Tetragonal Sc2BiO4Cl from first principles

The formula and the starting structure were drawn at random, so another structure may well be more stable.

How was it computed?
The geometry is from PBEsol (VASP, 520 eV cutoff) under symmetry constraints. Values from the machine-learned potential MACE-MPA-0 follow a separate relaxation.

Computing times, on virtual CPUs of a shared server
Method | k-points | One run
PBEsol (VASP) | 6×6×3 | not given
MS2 (GPAW) | 6×6×3 | 21 min on 2 CPUs
HSE06 (VASP) | 3×3×2 | not given
MACE-MPA-0 | n/a | under 1 s on 1 CPU
One run is the wall time to compute the 8-atom cell from scratch, at fixed geometry with those k-points, plus any analysis of its bands, orbitals and charges, which differs between methods.

Where are the atoms?
Tetragonal, P4/mmm (No. 123), with a = 3.890 Å, c = 9.244 Å
O 4i (0, 1/2, 0.339)
Cl 1a (0, 0, 0)
Sc 2g (0, 0, 0.268)
Bi 1d (1/2, 1/2, 1/2)

Sc has 1 Cl at 2.48 and 4 O at 2.05 Å; Bi has 8 O at 2.45 Å.

What does the calculation predict?
Method | Formation energy (eV/atom) | Bulk modulus (GPa) | Mean electronic permittivity | Shear modulus (GPa)
PBEsol | −2.549 | 106 | 4.46 | 25
MACE-MPA-0 | −2.625 | 85 | n/a | 29

What is known of its stability?
At 0 K, PBEsol finds a vibration that is very soft or unstable, though PBEsol in the program Quantum ESPRESSO finds no imaginary vibration at the zone centre.